Relaxed structures: SrWO4

A uniaxial stress strained SrWO4 along [001]. Positive strain is tensile. Indices refer to the conventional cell of the ordered crystal (P2/c). The atoms and the rest of the lattice relaxed, so that the only stress is the imposed one.

SrWO4 (P2/c), relaxed in PBEsol (VASP):
{"group": "P2/c", "cell": {"a": 5.405, "b": 5.79, "c": 5.332, "beta": 95.36}, "sites": [["O", "4g", 0.272, 0.1192, 0.1252], ["O", "4g", 0.294, 0.4295, 0.5038], ["Sr", "2e", 0, 0.2322, 0.75], ["W", "2f", 0.5, 0.3235, 0.25]]}

SrWO4 (P2/c), -1.5% uniaxial strain along [001], relaxed in PBEsol (VASP):
{"group": "P2/c", "cell": {"a": 5.433, "b": 5.841, "c": 5.25, "beta": 94.92}, "sites": [["O", "4g", 0.2717, 0.1215, 0.127], ["O", "4g", 0.2967, 0.4282, 0.5107], ["Sr", "2e", 0, 0.2299, 0.75], ["W", "2f", 0.5, 0.3238, 0.25]]}

SrWO4 (P2/c), +1.5% uniaxial strain along [001], relaxed in PBEsol (VASP):
{"group": "P2/c", "cell": {"a": 5.379, "b": 5.751, "c": 5.412, "beta": 95.67}, "sites": [["O", "4g", 0.2718, 0.1181, 0.1247], ["O", "4g", 0.2921, 0.4303, 0.4991], ["Sr", "2e", 0, 0.2334, 0.75], ["W", "2f", 0.5, 0.3239, 0.25]]}

SrWO4 (P2/c), +3% uniaxial strain along [001], relaxed in PBEsol (VASP):
{"group": "P2/c", "cell": {"a": 5.327, "b": 5.727, "c": 5.492, "beta": 95.03}, "sites": [["O", "4g", 0.276, 0.1137, 0.1163], ["O", "4g", 0.2864, 0.4331, 0.4861], ["Sr", "2e", 0, 0.2357, 0.75], ["W", "2f", 0.5, 0.3189, 0.25]]}

SrWO4 (P2/c), +3% uniaxial strain along [001], other dimensions held, relaxed in PBEsol (VASP):
{"group": "P2/c", "cell": {"a": 5.407, "b": 5.789, "c": 5.492, "beta": 95.56}, "sites": [["O", "4g", 0.2738, 0.1212, 0.123], ["O", "4g", 0.2924, 0.4295, 0.4957], ["Sr", "2e", 0, 0.2345, 0.75], ["W", "2f", 0.5, 0.3246, 0.25]]}
